Relaxed structures from a DFT study of these cases:
- a 2-atom Ir cluster on monolayer 1T-SnS2
- a single Ir adatom on monolayer 1T-SnS2
- a 3-atom Ir cluster on monolayer 1T-SnS2

They can include metastable forms and reference structures, such as a clean host or a free molecule. Learned potentials proposed many of the starting structures, and made any amorphous part.

A slab (IrS32Sn16, net moment 1 μB), relaxed in r2SCAN+rVV10:
49
Lattice="14.6212 0 0 7.3106 12.6623 0 0 0 21.4" pbc="T T F"
S 10.968 2.31 1.793
S 16.293 11.522 1.804
S 20.261 11.523 1.804
S 3.654 2.126 1.989
S 7.28 2.136 1.988
S 14.649 2.134 1.99
S 5.48 5.293 2.033
S 16.452 5.291 2.031
S 10.966 8.418 2.04
S 14.63 8.433 2.05
S 18.278 8.423 2.036
S 9.155 11.59 1.997
S 12.775 11.591 1.995
S 9.128 5.274 2.057
S 12.803 5.273 2.057
S 7.302 8.433 2.052
Sn 10.966 0.02 2.546
Sn 0.06 0.016 3.448
Sn 7.248 0.017 3.445
Sn 3.654 0.013 3.463
Sn 1.845 3.176 3.478
Sn 5.466 3.176 3.478
Sn 9.099 3.161 3.508
Sn 12.834 3.161 3.511
Sn 3.655 6.328 3.514
Sn 7.299 6.327 3.527
Sn 10.966 6.311 3.525
Sn 14.633 6.327 3.524
Sn 5.476 9.481 3.524
Sn 9.142 9.484 3.502
Sn 12.79 9.484 3.501
Sn 16.457 9.479 3.522
S 1.874 1.064 4.934
S 5.434 1.065 4.934
S 7.312 10.579 4.935
S 10.966 10.557 4.946
S 14.62 10.579 4.931
Ir 10.967 0.147 5.019
S 3.656 4.218 4.961
S 7.278 4.225 4.977
S 10.968 4.164 4.965
S 14.655 4.226 4.977
S 5.479 7.368 4.994
S 9.14 7.38 4.982
S 12.792 7.381 4.981
S 16.451 7.366 4.992
S 18.274 10.537 5.018
S 8.914 1.067 5.053
S 13.021 1.069 5.061

A slab (IrS32Sn16, net moment 1 μB), relaxed in PBEsol:
49
Lattice="14.5828 0 0 7.2914 12.629 0 0 0 21.3437" pbc="T T F"
S 10.938 2.308 1.774
S 16.244 11.486 1.783
S 20.214 11.486 1.784
S 3.645 2.12 1.976
S 7.26 2.132 1.971
S 14.613 2.132 1.972
S 5.466 5.279 2.02
S 9.103 5.26 2.037
S 12.771 5.26 2.036
S 16.409 5.279 2.019
S 7.281 8.409 2.032
S 10.937 8.395 2.018
S 14.592 8.409 2.031
S 18.229 8.397 2.02
S 9.133 11.559 1.975
S 12.741 11.559 1.974
Sn 10.938 0.016 2.527
Sn 0.063 0.017 3.433
Sn 7.228 0.017 3.432
Sn 3.645 0.013 3.455
Sn 1.839 3.168 3.473
Sn 5.452 3.168 3.473
Sn 9.076 3.155 3.496
Sn 12.798 3.156 3.496
Sn 3.646 6.311 3.511
Sn 7.28 6.31 3.519
Sn 10.937 6.296 3.514
Sn 14.594 6.31 3.517
Sn 5.464 9.454 3.511
Sn 9.118 9.46 3.489
Sn 12.756 9.46 3.489
Sn 16.41 9.453 3.509
S 1.867 1.062 4.936
S 5.424 1.062 4.936
S 10.937 10.531 4.943
S 7.294 10.553 4.933
S 14.58 10.552 4.931
Ir 10.939 0.135 5.01
S 3.646 4.207 4.964
S 7.261 4.211 4.981
S 10.938 4.157 4.964
S 14.614 4.212 4.98
S 5.466 7.349 4.998
S 16.408 7.348 4.997
S 9.115 7.365 4.98
S 12.76 7.364 4.979
S 18.227 10.52 5.021
S 8.905 1.054 5.057
S 12.972 1.058 5.061

A slab (IrS32Sn16), relaxed in rev-vdW-DF2:
49
Lattice="14.7316 0 0 7.3658 12.7579 0 0 0 21.5616" pbc="T T F"
S 11.049 2.323 1.785
S 16.415 11.605 1.801
S 20.414 11.605 1.802
S 3.683 2.14 2.002
S 7.326 2.162 1.992
S 14.771 2.162 1.992
S 5.524 5.332 2.047
S 16.574 5.332 2.047
S 11.049 8.486 2.043
S 18.415 8.483 2.045
S 9.23 11.676 1.999
S 12.867 11.676 1.999
S 9.191 5.318 2.056
S 12.906 5.318 2.056
S 7.358 8.493 2.056
S 14.739 8.493 2.055
Sn 11.049 0.017 2.538
Sn 0.07 0.02 3.468
Sn 3.683 0.013 3.491
Sn 7.296 0.02 3.467
Sn 1.861 3.201 3.511
Sn 5.505 3.201 3.512
Sn 9.167 3.194 3.52
Sn 12.931 3.194 3.52
Sn 11.049 6.361 3.545
Sn 5.524 9.546 3.542
Sn 16.573 9.547 3.541
Sn 9.211 9.557 3.526
Sn 12.886 9.557 3.526
Sn 3.683 6.375 3.55
Sn 7.354 6.373 3.557
Sn 14.743 6.374 3.556
Ir 11.049 0.121 5.048
S 1.894 1.074 4.987
S 5.472 1.074 4.987
S 3.683 4.247 5.017
S 11.049 4.197 5.006
S 7.334 4.251 5.028
S 14.764 4.252 5.028
S 5.524 7.425 5.048
S 9.207 7.439 5.027
S 12.891 7.439 5.027
S 16.573 7.425 5.048
S 11.049 10.639 4.99
S 7.367 10.658 4.981
S 14.73 10.658 4.98
S 9.012 1.059 5.118
S 13.086 1.06 5.119
S 18.414 10.625 5.083

A slab (Ir2S32Sn16), relaxed in r2SCAN+rVV10:
50
Lattice="14.6212 0 0 7.3106 12.6623 0 0 0 21.4" pbc="T T F"
S 8.985 11.695 1.388
S 11.141 8.339 1.815
S 12.972 11.511 1.815
S 3.673 2.265 1.872
S 7.185 8.348 1.869
S 14.537 2.151 2.008
S 12.751 5.285 2.046
S 16.477 5.25 2.034
S 14.698 8.4 1.984
S 18.313 8.429 2.031
S 16.421 11.644 2.044
S 20.028 11.661 2.006
S 7.291 2.124 2.131
S 10.895 2.154 2.075
S 5.523 5.252 2.15
S 9.118 5.289 2.132
Sn 9.171 9.552 2.559
Sn 10.934 12.604 2.56
Sn 12.919 9.425 3.434
Sn 10.905 0.03 3.519
Sn 14.476 0.083 3.522
Sn 16.404 3.147 3.492
Sn 12.738 3.204 3.522
Sn 3.677 6.317 3.539
Sn 14.642 6.282 3.481
Sn 16.502 9.504 3.479
Sn 20.097 9.543 3.488
Sn 7.29 0.006 3.584
Sn 5.479 3.129 3.637
Sn 9.116 3.179 3.608
Sn 10.952 6.347 3.584
Sn 7.338 6.352 3.636
S 12.867 7.33 4.944
S 16.463 7.377 4.949
S 14.709 10.517 4.943
S 5.388 0.967 5.048
S 1.688 1.096 4.983
S 9.113 1.058 5.041
S 12.684 1.116 4.996
S 3.61 4.185 4.996
S 10.951 4.24 5.042
S 14.594 4.22 4.971
S 5.488 7.44 4.994
S 9.165 7.515 5.047
Ir 9.334 9.866 5.005
S 7.204 10.649 4.982
S 18.264 10.572 4.967
Ir 10.744 12.308 5.006
S 7.313 4.219 5.092
S 11.519 10.234 5.332

A slab (Ir2S32Sn16), relaxed in PBEsol:
50
Lattice="14.5828 0 0 7.2914 12.629 0 0 0 21.3437" pbc="T T F"
S 8.945 11.675 1.389
S 11.111 8.302 1.779
S 12.948 11.484 1.779
S 3.668 2.279 1.854
S 7.151 8.313 1.854
S 14.67 8.369 1.95
S 14.498 2.155 1.988
S 16.44 5.236 2.016
S 12.714 5.275 2.029
S 18.268 8.403 2.016
S 16.372 11.611 2.029
S 19.966 11.626 1.987
S 7.274 2.122 2.122
S 10.863 2.148 2.063
S 5.515 5.235 2.144
S 9.091 5.269 2.122
Sn 9.144 9.516 2.538
Sn 10.914 12.581 2.538
Sn 12.889 9.397 3.388
Sn 10.876 0.031 3.513
Sn 14.439 0.083 3.499
Sn 16.362 3.14 3.485
Sn 12.703 3.195 3.514
Sn 3.67 6.301 3.538
Sn 14.605 6.265 3.47
Sn 16.459 9.477 3.47
Sn 20.044 9.518 3.484
Sn 7.271 0.004 3.576
Sn 5.466 3.122 3.639
Sn 9.093 3.17 3.61
Sn 7.32 6.334 3.639
Sn 10.924 6.33 3.576
S 12.836 7.329 4.937
S 14.654 10.478 4.936
S 1.691 1.085 4.985
S 9.091 1.051 5.045
S 12.655 1.113 4.994
S 3.598 4.178 5.005
S 10.927 4.231 5.045
S 14.555 4.211 4.97
S 5.472 7.424 5.004
S 16.416 7.361 4.951
Ir 9.308 9.829 4.992
S 18.213 10.547 4.97
S 7.197 10.623 4.984
Ir 10.724 12.282 4.992
S 5.356 0.946 5.052
S 7.298 4.206 5.106
S 9.151 7.518 5.051
S 11.486 10.207 5.295

A slab (Ir2S32Sn16), relaxed in rev-vdW-DF2:
50
Lattice="14.7316 0 0 7.3658 12.7579 0 0 0 21.5616" pbc="T T F"
S 9.049 11.786 1.388
S 11.219 8.387 1.8
S 13.078 11.606 1.8
S 3.705 2.296 1.875
S 7.23 8.401 1.875
S 14.643 2.18 2.009
S 16.607 5.291 2.04
S 14.822 8.454 1.972
S 18.453 8.489 2.039
S 20.166 11.745 2.009
S 10.973 2.17 2.092
S 12.846 5.325 2.054
S 16.543 11.729 2.054
S 7.349 2.145 2.15
S 5.57 5.29 2.17
S 9.183 5.321 2.15
Sn 9.238 9.615 2.552
Sn 11.024 12.708 2.552
Sn 13.024 9.491 3.42
Sn 14.582 0.086 3.537
Sn 16.526 3.174 3.519
Sn 14.755 6.329 3.506
Sn 16.628 9.573 3.505
Sn 20.246 9.617 3.518
Sn 7.349 0.003 3.614
Sn 10.987 0.031 3.552
Sn 12.833 3.228 3.552
Sn 3.707 6.365 3.573
Sn 11.038 6.392 3.614
Sn 5.522 3.155 3.679
Sn 9.187 3.202 3.652
Sn 7.394 6.397 3.679
S 1.71 1.101 5.04
S 12.78 1.126 5.045
S 14.702 4.258 5.019
S 12.97 7.401 4.983
S 16.586 7.435 4.997
Ir 9.395 9.935 5.027
S 14.807 10.583 4.982
S 7.267 10.727 5.04
S 18.396 10.655 5.019
Ir 10.825 12.412 5.027
S 5.413 0.954 5.107
S 9.184 1.062 5.097
S 3.635 4.221 5.052
S 11.039 4.274 5.097
S 5.528 7.499 5.052
S 9.247 7.593 5.107
S 7.374 4.248 5.159
S 11.589 10.319 5.327

A slab (Ir3S32Sn16, net moment 1 μB), relaxed in r2SCAN+rVV10:
51
Lattice="14.6212 0 0 7.3106 12.6623 0 0 0 21.4" pbc="T T F"
S 14.656 1.868 1.386
S 12.599 5.428 1.384
S 16.649 5.391 1.398
S 10.77 1.996 1.798
S 3.81 1.992 1.885
S 14.597 8.636 1.884
S 7.302 2.11 2.087
S 5.529 5.294 2.056
S 9.129 5.319 2.082
S 7.332 8.455 2.126
S 10.941 8.455 2.141
S 18.315 8.473 2.057
S 9.136 11.581 2.143
S 16.445 11.599 2.088
S 20.138 11.579 2.086
S 12.766 11.591 2.155
Sn 12.825 3.185 2.416
Sn 16.392 3.195 2.529
Sn 14.617 6.267 2.527
Sn 10.99 0.002 3.515
Sn 5.477 3.179 3.533
Sn 9.152 3.185 3.513
Sn 3.707 6.361 3.488
Sn 16.457 9.484 3.534
Sn 3.626 0.009 3.621
Sn 7.319 6.347 3.585
Sn 10.94 6.354 3.598
Sn 5.501 9.496 3.586
Sn 9.13 9.492 3.644
Sn 12.787 9.467 3.619
Sn 7.317 12.628 3.605
Sn 14.617 12.66 3.566
Ir 13.182 3.392 4.907
S 3.597 4.258 4.943
S 16.452 7.317 4.943
S 1.79 1.109 5.047
S 5.474 1.086 5.024
S 9.171 1.074 4.975
S 12.808 1.11 4.973
Ir 16.086 3.449 5.029
S 7.318 4.227 5.012
S 11.021 4.207 4.969
Ir 14.684 5.874 5.028
S 12.821 7.326 5.044
S 5.486 7.388 5.029
S 14.643 10.528 5.024
S 18.285 10.554 5.013
S 9.125 7.378 5.083
S 7.297 10.543 5.085
S 10.959 10.547 5.092
S 14.522 4.162 6.477

A slab (Ir3S32Sn16, net moment 1 μB), relaxed in PBEsol:
51
Lattice="14.5828 0 0 7.2914 12.629 0 0 0 21.3437" pbc="T T F"
S 14.614 1.849 1.384
S 12.552 5.418 1.383
S 16.616 5.384 1.386
S 10.733 1.986 1.781
S 3.814 1.978 1.862
S 14.557 8.629 1.861
S 5.517 5.279 2.038
S 18.267 8.453 2.039
S 7.284 2.103 2.067
S 9.104 5.306 2.066
S 7.313 8.432 2.111
S 10.91 8.433 2.123
S 9.112 11.547 2.124
S 20.084 11.546 2.067
S 12.733 11.561 2.134
S 16.4 11.571 2.067
Sn 12.787 3.173 2.417
Sn 16.357 3.183 2.515
Sn 14.58 6.261 2.514
Sn 10.96 0.001 3.504
Sn 5.464 3.169 3.522
Sn 9.126 3.176 3.503
Sn 3.697 6.344 3.471
Sn 16.413 9.461 3.523
Sn 3.618 0.007 3.608
Sn 7.3 6.331 3.578
Sn 10.912 6.336 3.588
Sn 12.752 9.444 3.607
Sn 5.487 9.47 3.579
Sn 9.105 9.466 3.636
Sn 7.297 12.596 3.592
Sn 14.579 12.627 3.555
Ir 13.144 3.379 4.915
S 3.575 4.242 4.943
S 16.398 7.289 4.943
S 1.785 1.122 5.046
S 5.462 1.082 5.022
S 9.145 1.07 4.974
S 12.773 1.118 4.975
Ir 16.047 3.429 5.024
S 7.298 4.216 5.012
S 11.001 4.189 4.974
Ir 14.639 5.867 5.023
S 12.802 7.299 5.045
S 5.466 7.365 5.029
S 14.605 10.504 5.022
S 18.237 10.526 5.013
S 9.103 7.357 5.085
S 7.277 10.518 5.086
S 10.929 10.519 5.091
S 14.497 4.16 6.466

A slab (Ir3S32Sn16, net moment 1 μB), relaxed in rev-vdW-DF2:
51
Lattice="14.7316 0 0 7.3658 12.7579 0 0 0 21.5616" pbc="T T F"
S 14.761 1.876 1.384
S 16.783 5.437 1.382
S 12.687 5.467 1.383
S 10.845 2.008 1.803
S 3.85 2 1.881
S 14.705 8.714 1.881
S 7.357 2.122 2.094
S 5.579 5.334 2.063
S 9.196 5.36 2.094
S 7.388 8.519 2.142
S 18.458 8.543 2.063
S 16.565 11.689 2.095
S 20.288 11.663 2.095
S 11.02 8.521 2.151
S 9.206 11.663 2.151
S 12.863 11.679 2.163
Sn 12.919 3.207 2.43
Sn 16.523 3.219 2.521
Sn 14.732 6.322 2.521
Sn 11.069 -0.001 3.54
Sn 9.216 3.207 3.539
Sn 3.74 6.412 3.507
Sn 3.654 0.007 3.646
Sn 5.52 3.202 3.557
Sn 7.375 6.396 3.621
Sn 11.02 6.402 3.629
Sn 12.882 9.54 3.645
Sn 5.544 9.568 3.622
Sn 16.582 9.559 3.558
Sn 7.372 12.721 3.631
Sn 14.726 12.755 3.598
Sn 9.198 9.563 3.68
S 9.238 1.081 5.024
S 12.899 1.13 5.029
Ir 13.273 3.411 4.951
S 11.111 4.228 5.028
S 3.612 4.285 4.996
S 16.565 7.364 4.997
S 1.804 1.134 5.103
S 5.515 1.095 5.072
Ir 16.214 3.466 5.053
S 7.371 4.259 5.063
Ir 14.791 5.929 5.053
S 5.525 7.443 5.082
S 9.195 7.433 5.139
S 12.932 7.374 5.102
S 7.351 10.625 5.14
S 11.041 10.627 5.144
S 14.754 10.609 5.072
S 18.423 10.633 5.064
S 14.644 4.202 6.499
